Relaxed surfaces of Hf15SiO32 (P1)

Miller indices refer to the conventional cell with roughly a = 7.3 Å, b = 7.4 Å, c = 10.2 Å, alpha = 84.1°, beta = 82.8°, gamma = 87.7°. A slab's termination, or an adsorbate's site, needn't be the most stable one. Unless it was free, the lattice is the bulk crystal's, which may come from another functional.

A (211) slab (60 Hf, 128 O and 4 Si atoms), relaxed in r2SCAN with the first 103 atoms held:
192
Lattice="11.9682 0 0 -3.4731 13.8984 0 0 0 30.5566" pbc="T T F"
O 0.869 7.311 11.735
O 2.579 0.245 11.759
Hf 3.618 4.173 11.815
O -1.551 8.106 11.76
Hf 1.925 11.118 11.994
Hf 10.37 0.219 12.159
Hf 8.654 6.943 12.157
Hf 4.567 0.471 12.325
O 9.364 2.168 12.275
O -0.676 4.003 12.26
Hf 2.84 7.428 12.332
O 7.679 8.819 12.329
O 0.118 10.173 12.325
O -2.303 10.901 12.278
O 1.785 3.182 12.361
O 5.597 10.301 12.481
O 6.905 3.199 12.562
O 8.896 4.872 12.82
O 7.179 12.227 13.163
Hf 1.471 1.134 13.332
O 2.43 5.464 13.288
O 6.903 6.593 13.285
O 5.151 13.682 13.276
O 4.814 4.663 13.365
Hf -0.242 8.073 13.363
Hf 7.617 1.559 13.494
Hf 5.937 8.417 13.465
O 3.122 11.682 13.507
O 0.883 12.348 13.641
Hf 0.643 4.41 13.823
O 3.441 1.304 13.897
Hf 6.798 4.7 13.933
O 1.722 8.33 13.915
Hf -1.041 11.356 13.863
Hf 5.137 11.753 13.944
O 5.882 0.532 13.968
O 4.111 7.444 14.039
O -2.053 13.139 13.99
O 11.327 0.707 14.096
O -0.274 6.215 14.089
O 9.483 7.452 14.202
O 0.983 2.55 14.831
O -0.815 9.445 14.778
O 4.747 9.76 14.916
O 9.038 10.894 14.894
O 8.889 1.963 15.033
O 10.906 4.01 15.013
Hf 3.76 5.404 15.016
Si 2.226 12.298 14.959
O 6.469 2.758 15.058
O 7.126 8.796 15.057
Hf 8.165 12.723 15.113
Hf 9.944 5.77 15.292
Hf 4.705 1.595 15.455
Hf 2.948 8.77 15.457
Hf 10.86 2.08 15.63
O 3.73 3.471 15.627
O 8.138 4.825 15.623
O 5.717 5.553 15.576
Hf 9.113 9.021 15.623
O 1.943 10.719 15.573
O 3.871 12.553 15.558
O 6.331 11.732 15.659
O 1.648 4.954 15.779
O -0.517 11.75 15.86
O 1.475 13.422 16.118
O 3.231 6.879 16.461
O 10.45 0.116 16.586
O 2.955 1.245 16.583
O 1.202 8.334 16.574
Hf 6.018 9.685 16.63
Hf 7.778 2.725 16.66
O -2.608 13.214 16.663
Hf 1.988 3.069 16.763
O -0.826 6.334 16.805
Hf 0.196 10.11 16.792
O 8.903 7 16.939
Hf 5.189 12.96 17.121
O 9.742 2.982 17.213
Hf 6.979 6.008 17.161
Hf 1.189 6.405 17.242
O 7.987 9.855 17.195
Hf -0.623 13.25 17.231
O 0.162 2.096 17.337
O 5.967 7.791 17.288
O -1.54 9.083 17.266
O 7.746 0.867 17.387
O 3.905 9.257 17.394
O 5.535 2.104 17.499
O 7.205 4.097 18.076
O 5.53 11.101 18.129
O 0.799 4.412 18.214
O 5.089 5.546 18.192
Hf 11.78 0.056 18.314
Si -1.723 6.95 18.257
O 1.467 10.514 18.331
O 3.484 12.56 18.311
O 3.177 3.448 18.355
Hf 4.216 7.375 18.411
O -0.953 11.309 18.356
Hf 5.996 0.422 18.59
Hf 10.968 3.422 18.755
Hf 9.252 10.146 18.752
O 7.224 11.266 7.754
O 8.891 4.267 7.909
O 8.247 7.827 8.105
O 10.075 0.858 8.304
O 6.259 5.807 8.422
O 4.52 12.746 8.454
Hf 7.299 9.523 8.645
Hf 9.064 2.546 8.813
Hf 8.184 5.975 8.814
Hf 6.429 12.833 8.836
O 7.228 1.664 9.168
O 5.449 8.571 9.168
O 1.341 1.71 9.476
O -0.391 8.683 9.458
O -1.246 12.004 9.84
O 0.584 5.065 9.907
Hf 5.374 6.479 10.017
O 8.734 9.9 10.029
O 6.342 10.824 10.125
Hf 3.641 13.411 10.085
O 10.491 3.055 10.203
Hf -0.384 6.879 10.264
Hf -2.146 13.781 10.282
O 9.725 6.1 10.383
O 8.282 3.74 10.513
O 5.278 4.47 10.546
Hf -1.293 10.14 10.541
Hf 0.487 3.195 10.556
O 7.266 6.612 10.65
O 7.992 12.864 10.61
Hf 6.413 2.809 10.671
Hf 4.678 9.749 10.671
O 3.626 11.477 10.731
O 5.545 13.62 10.674
O 3.393 6.014 10.886
O 1.588 12.855 10.992
O 4.421 2.299 11.399
O 2.762 9.296 11.474
O 6.611 0.92 11.586
O 4.91 7.92 11.65
O 0.167 1.179 11.713
Si 9.638 3.702 11.674
Hf 7.726 10.773 11.7
O -0.109 7.275 18.82
O 0.767 13.3 18.795
O 1.76 0.3 18.851
Hf 5.119 3.604 18.877
O 2.409 6.438 18.876
Hf 3.404 10.601 18.942
O 10.013 5.4 18.963
O 6.213 13.474 18.982
O 7.495 6.426 19.088
O 8.387 12.061 19.11
O 9.438 8.062 19.369
O 11.194 1.539 19.702
O 4.75 1.672 19.868
Hf 6.502 11.604 19.934
O 9.349 3.112 20.039
Hf 8.166 4.772 19.963
O 5.508 7.904 19.964
O 3.049 8.62 20.018
Hf 2.195 4.407 20.07
O 7.7 9.881 20.091
Hf 0.45 11.406 20.057
Hf 3.01 0.817 20.286
O 7.218 0.981 20.282
Hf 1.196 7.726 20.263
O 6.478 3.835 20.371
Hf 9.302 1.045 20.547
Hf 7.441 7.871 20.535
O 4.819 10.584 20.502
O 2.418 11.568 20.62
O 1.995 2.561 20.745
O 4.109 4.493 20.654
O 0.261 9.504 20.702
O 1.259 5.924 21.103
O -0.37 12.906 21.125
O 5.762 12.815 21.407
O 7.48 5.817 21.582
Hf 4.727 8.471 21.848
Hf 5.658 4.729 21.957
Hf 3.91 11.86 21.96
Si 6.95 1.331 22.06
O 6.607 8.591 22.193
O 8.563 1.591 22.281
O 4.752 6.509 22.392
O 6.081 2.636 22.538
O 3.144 13.703 22.548
O 3.96 10.129 22.869

A (012) slab (45 Hf, 96 O and 3 Si atoms), relaxed in r2SCAN with the first 52 atoms held:
144
Lattice="7.3564 0 0 -0.6653 17.0991 0 0 0 27.9127" pbc="T T F"
O 1.005 2.688 11.55
O 0.491 11.284 11.691
O 3.285 2.204 11.861
O 2.939 10.659 11.916
O 4.429 16.223 12.141
O 4.859 7.683 12.224
Hf 1.592 0.898 12.389
Hf 1.259 9.502 12.438
O 0.599 15.784 12.434
O 0.851 7.292 12.5
Hf 4.97 1.216 12.589
O 2.343 4.538 12.724
Hf 4.565 9.754 12.721
O 5.724 3.186 12.759
O 5.282 11.739 12.81
O 1.96 13.164 12.97
Hf 3.029 6.617 13.068
Hf 2.643 15.167 13.112
O 7.043 0.568 13.236
Hf 6.388 6.844 13.338
Hf 6.06 15.4 13.333
O 6.688 9.299 13.367
O 3.218 0.186 13.494
O 2.865 8.638 13.489
O 4.344 14.266 13.719
O 4.687 5.668 13.772
O 7.155 5.071 14.045
O 6.787 13.668 14.132
O 1.564 2.07 14.312
Hf 5.433 3.941 14.618
O 1.541 10.595 14.58
Hf 5.031 12.544 14.627
O 5.092 1.68 14.677
Hf 1.472 4.155 14.703
O 4.278 10.293 14.823
Hf 1.152 12.724 14.806
O 2.142 6.158 14.862
O 1.721 14.849 14.902
O 6.228 7.589 15.182
O 5.765 16.139 15.197
Hf 7.132 1.033 15.335
O 3.498 3.564 15.373
Hf 6.97 9.618 15.38
O 3.157 12.577 15.421
Hf 3.172 1.304 15.49
Si 2.811 9.664 15.612
O 7.074 3.146 15.715
O 6.709 11.648 15.651
O 1.313 8.685 15.911
O 1.464 0.181 16.052
O 3.592 8.2 16.222
O 3.247 16.655 16.277
O 2.224 12.514 7.156
O 2.537 3.992 7.32
O 4.148 10.206 7.809
O 4.491 1.717 7.918
O 0.407 9.893 8.029
O 0.704 1.396 8.126
Hf 0.743 11.869 8.228
Hf 3.888 12.208 8.295
O 4.511 14.116 8.299
Hf 1.084 3.366 8.41
O 4.82 5.572 8.423
Hf 4.16 3.727 8.505
O 1.647 7.226 8.547
O 1.34 15.803 8.494
Hf 2.712 0.51 8.742
Hf 2.323 9.043 8.741
O 6.046 11.722 8.822
Hf 6.097 0.942 8.961
O 6.377 3.332 8.972
Hf 5.75 9.483 8.968
O 4.091 8.292 9.358
O 2.271 11.221 9.352
O 3.779 16.798 9.376
O 2.58 2.624 9.514
O 6.485 7.681 9.643
O 6.178 16.214 9.587
O 0.625 13.168 9.881
Hf 4.736 6.528 10.133
Hf 4.476 14.99 10.056
O 1.212 4.596 10.153
Hf 0.535 15.305 10.248
Hf 0.886 6.786 10.334
O 4.122 12.703 10.366
O 1.926 0.194 10.546
O 4.005 4.283 10.542
O 1.453 8.856 10.54
O 5.917 1.626 10.796
O 5.492 10.153 10.817
Hf 6.636 3.668 11.036
O 2.865 6.568 11.045
Hf 6.148 12.167 10.967
O 2.552 14.658 11
Si 2.53 3.604 11.242
Hf 2.22 12.418 11.158
O 6.406 5.674 11.251
O 6.094 14.253 11.283
O 5.417 5.105 16.591
Hf 1.897 6.875 16.686
O 5.129 13.705 16.734
Hf 1.481 15.511 16.72
O 1.574 4.677 16.843
Hf 5.318 7.178 16.941
O 1.114 13.318 16.892
Hf 4.931 15.776 17.007
O 2.656 10.547 17.074
O 6.268 0.652 17.219
O 5.975 9.188 17.152
O 2.951 2.076 17.355
Hf 3.664 4.081 17.522
O 0.002 6.677 17.521
Hf 3.295 12.579 17.515
O -0.349 15.343 17.766
Hf 7.077 4.253 17.911
O 3.527 6.236 17.917
Hf 6.686 12.963 17.96
O 3.058 14.683 18.016
O 5.356 3.143 18.209
O 0.012 11.095 18.371
O 4.974 11.742 18.364
O 1.84 8.114 18.481
O 1.752 16.736 18.622
O 0.366 2.528 18.835
Hf 5.717 9.899 18.961
Hf 1.748 10.263 18.965
Hf 5.97 1.317 19.114
O 5.447 7.63 19.141
O 4.524 16.283 19.103
Hf 2.35 1.897 19.233
O 2.387 12.056 19.206
O 2.825 3.782 19.281
Si 2.98 15.811 19.291
O 7.001 5.251 19.597
Hf 0.223 7.15 19.569
Hf 3.373 7.491 19.617
O 3.686 9.48 19.741
O 6.772 13.791 19.753
Hf 0.192 15.615 19.769
O 4.133 1.38 19.979
O 0.017 9.226 20.007
O 0.1 0.264 20.182
O 2.111 15.268 20.522
O 1.9 6.887 20.711

A (11-1) slab (45 Hf, 96 O and 3 Si atoms), relaxed in r2SCAN with the first 48 atoms held:
144
Lattice="10.2302 0 0 5.0041 12.2246 0 0 0 27.3033" pbc="T T F"
O 3.76 1.56 11.886
O 8.884 1.65 11.932
O 4.435 7.692 11.915
O 9.562 7.728 11.929
Hf 5.163 3.03 12.087
Hf 10.319 3.069 12.122
Hf 8.109 9.2 12.122
Hf 13.358 9.234 12.066
O 4.538 10.908 12.056
O 9.19 4.861 12.332
O 9.311 10.949 12.314
O 4.097 4.808 12.353
O 6.689 4.544 12.757
O 11.835 4.546 12.801
O 11.905 10.763 12.89
Hf 2.653 0.243 13.005
Hf 5.635 6.389 12.96
Hf 10.737 6.424 12.97
Hf 7.751 0.405 13.056
O 12.168 7.848 13.144
O 6.904 10.601 13.123
O 1.255 1.715 13.153
O 7.028 7.814 13.185
O 6.26 1.737 13.263
O 9.551 3.076 14.117
O 9.003 9.165 14.134
O 3.835 9.277 14.056
O 4.537 3.035 14.198
Hf 3.107 4.547 14.328
Hf 8.142 4.508 14.306
Hf 5.255 10.667 14.315
Hf 10.3 10.692 14.317
O 4.13 0.214 14.458
O 9.236 0.2 14.476
O 9.273 6.335 14.518
O 4.185 6.39 14.505
O 1.657 0.062 15.049
Si 5.674 1.922 14.97
O 6.685 6.042 14.961
O 11.805 6.088 14.968
O 6.654 0.319 15.082
Hf 12.912 7.928 15.125
Hf 10.817 1.831 15.154
Hf 7.792 7.888 15.162
O 6.922 3.03 15.379
O 1.92 3.292 15.417
O 6.35 9.283 15.385
O 11.554 9.408 15.366
O 4.449 4.709 7.412
O 9.561 4.728 7.421
O 13.922 10.847 7.362
O 8.757 10.87 7.396
Hf 5.062 0.035 8.009
Hf 10.176 0.037 7.981
Hf 3.196 6.142 8.017
Hf 8.302 6.163 8.011
O 4.174 7.939 8.038
O 4.02 1.794 8.083
O 9.147 1.782 8.078
O 9.265 7.97 8.051
O 1.409 1.596 8.368
O 6.525 1.609 8.404
O 11.914 7.712 8.403
O 6.808 7.786 8.495
Hf 13.007 9.499 8.539
Hf 5.391 3.375 8.586
Hf 10.529 3.39 8.574
Hf 7.879 9.554 8.619
O 6.957 4.806 8.746
O 12.087 4.775 8.748
O 11.416 10.902 8.73
O 6.216 10.901 8.838
O 3.92 6.102 9.825
O 9.032 6.105 9.807
O 9.333 12.166 9.814
Hf 2.879 1.495 9.864
Hf 8.063 1.575 9.873
Hf 10.4 7.709 9.865
Hf 5.272 7.764 9.878
O 14.572 12.163 9.852
O 4.088 3.343 10.144
O 9.228 3.381 10.133
O 4.084 9.538 10.073
O 9.159 9.466 10.163
O 1.512 3.03 10.58
O 6.628 3.057 10.59
O 11.808 9.208 10.617
Si 5.534 11.019 10.593
O 6.516 9.466 10.711
Hf 2.595 4.827 10.836
Hf 7.708 4.854 10.826
Hf 10.719 10.961 10.833
O 6.974 0.259 11.006
O 11.491 6.307 10.955
O 6.429 6.391 10.963
O 6.737 12.201 10.973
O 9.013 4.517 16.296
O 3.966 4.58 16.268
O 4.413 10.712 16.299
O 9.515 10.691 16.295
Hf 3.324 0.092 16.431
O 4.701 1.702 16.414
Hf 8.278 0.006 16.462
Hf 10.332 6.025 16.47
Hf 5.24 6.082 16.496
O 9.5 1.686 16.696
O 4.117 7.863 16.687
O 9.214 7.75 16.794
O 11.822 7.646 17.091
O 6.718 7.58 17.17
O 1.888 1.566 17.285
O 11.916 5.105 17.444
Hf 5.537 9.406 17.43
Hf 10.652 9.366 17.444
O 7.094 1.389 17.5
Hf 2.859 3.377 17.517
O 6.58 4.827 17.532
O 6.929 11.014 17.472
O 12.016 10.95 17.507
Hf 8.015 3.193 17.603
O 4.032 0.082 18.473
O 4.475 6.124 18.531
O 14.202 12.107 18.548
O 9.865 5.846 18.625
Hf 13.172 7.587 18.618
Hf 10.596 1.363 18.715
Hf 8.01 7.612 18.739
Hf 5.62 1.415 18.793
O 4.326 3.146 18.857
O 4.057 9.293 18.902
O 9.175 9.348 18.908
O 9.314 2.797 19.01
Si 11.319 5.134 19.019
O 1.522 3.553 19.234
O 6.708 9.135 19.232
O 11.795 9.094 19.237
Hf 5.84 4.829 19.333
Hf 12.777 10.881 19.313
Hf 7.694 10.971 19.256
O 6.768 3.064 19.417
O 12.213 6.229 19.804
O 1.471 0.154 19.925
O 7.114 6.258 19.88
O 6.501 0.036 19.966

A (102) slab (45 Hf, 96 O and 3 Si atoms), relaxed in r2SCAN with the first 50 atoms held:
144
Lattice="7.4208 0 0 0.4424 16.8042 0 0 0 27.9436" pbc="T T F"
O 4.653 11.947 11.645
O 7.14 12.563 11.899
O 6.785 4.116 11.995
O 1.21 7.08 12.244
O 1.655 15.507 12.224
Hf 5.046 5.223 12.478
Hf 5.343 13.661 12.542
O 4.896 15.876 12.529
O 4.752 7.465 12.566
O 1.873 2.976 12.721
Hf 1.058 5.022 12.685
Hf 1.353 13.431 12.689
O 2.05 11.447 12.795
O 6.083 10.057 13.005
O 5.854 1.689 13.068
Hf 6.843 8.12 13.229
Hf 7.062 16.531 13.233
O 3.135 5.63 13.31
Hf 2.824 7.915 13.398
Hf 3.107 16.191 13.511
O 6.704 6.026 13.604
O 7.007 14.507 13.57
O 3.506 13.927 13.677
O 0.878 0.541 13.939
O 1.103 9.055 13.87
O 3.545 9.67 14.231
O 5.668 12.414 14.202
O 3.297 1.156 14.266
O 5.046 4.131 14.405
Hf 1.573 2.314 14.675
O 1.2 4.507 14.706
Hf 1.859 10.845 14.721
O 1.339 12.955 14.739
Hf 5.253 10.525 14.836
Hf 4.986 2.079 14.899
O 5.635 0.045 15.01
O 5.943 8.504 15.02
O 2.626 7.201 15.28
O 2.735 15.402 15.322
Hf 3.274 5.186 15.393
O 7.045 2.669 15.493
Si 3.413 13.734 15.547
Hf 6.689 4.931 15.559
O 7.327 11.032 15.6
O 3.518 11.958 15.616
Hf 6.885 13.269 15.563
O 3.18 3.117 15.842
O 4.958 6.058 16.045
O 4.975 14.321 15.956
O 7.445 6.674 16.298
O 6.164 2.342 7.155
O 6.389 10.749 7.187
O 1.093 4.33 7.731
O 0.926 13.041 7.909
O 4.259 4.912 8.088
O 4.547 13.326 8.17
O 1.151 0.738 8.31
Hf 0.381 2.554 8.294
Hf 4.709 2.913 8.325
O 1.224 9.079 8.334
Hf 0.646 11.001 8.328
Hf 4.896 11.359 8.279
O 5.465 7.614 8.637
O 5.823 15.882 8.556
Hf 6.119 5.813 8.819
O 2.812 11.48 8.83
Hf 6.589 14.142 8.862
Hf 2.352 5.165 9.036
Hf 2.536 13.767 9.012
O 2.832 3.021 9.342
O 6.237 3.702 9.352
O 0.558 6.37 9.357
O 6.457 11.97 9.387
O 0.887 14.985 9.49
O 5.006 1.503 9.719
O 2.953 7.058 9.704
O 3.272 15.598 9.699
O 4.759 10.073 9.947
Hf 1.216 8.202 10.085
Hf 1.156 0.032 10.151
Hf 5.018 16.379 10.303
O 0.59 2.146 10.367
Hf 4.635 7.991 10.421
O 0.896 10.508 10.389
O 5.333 5.977 10.615
O 5.726 14.406 10.65
O 2 4.519 10.927
O 2.35 13.087 10.856
Hf 2.942 11.047 10.966
Si 2.66 2.829 11.129
O 6.731 8.564 11.082
O 6.616 0.158 11.2
O 2.788 1.074 11.164
Hf 6.154 2.352 11.191
Hf 6.411 10.81 11.198
O 2.869 8.992 11.375
O 4.235 3.416 11.581
O 7.556 15.029 16.434
O 1.529 1.203 16.762
O 1.933 9.623 16.761
Hf 5.775 16.129 16.806
Hf 5.62 7.794 16.858
O 5.059 1.572 17.015
Hf 1.642 7.562 17.027
O 5.123 9.979 16.975
Hf 1.851 15.96 17.089
O 2.384 5.552 17.225
O 2.616 13.886 17.152
O 6.389 4.127 17.411
O 6.545 12.596 17.472
Hf 7.171 2.195 17.661
Hf 7.314 10.651 17.738
O 3.911 16.441 17.662
Hf 3.152 2.033 18.008
O 3.846 7.969 18.015
O 7.194 8.599 18.034
O 6.998 0.099 18.087
Hf 3.351 10.205 18.162
O 1.428 3.192 18.384
O 5.86 6.39 18.494
O 1.592 11.424 18.542
O 5.765 14.976 18.647
O 3.974 12.025 18.724
O 3.813 3.815 18.946
O 1.482 7.051 18.993
Hf 2.32 13.278 19.047
Hf 2.103 5.061 19.119
O 1.976 15.47 19.17
Hf 5.735 4.406 19.252
Hf 5.744 12.835 19.284
O 6.376 2.587 19.446
O 6.418 11.031 19.487
O 3.074 1.079 19.718
Hf 7.027 7.252 19.729
Si 3.911 7.789 19.746
Hf 7.315 15.649 19.736
Hf 4.165 15.992 19.71
O 3.073 9.205 19.907
O 7.68 13.675 19.938
O 3.548 6.229 20.124
O 7.465 5.296 20.186
O 3.883 13.993 20.205
O 5.361 8.078 20.453
O 5.843 16.285 20.825
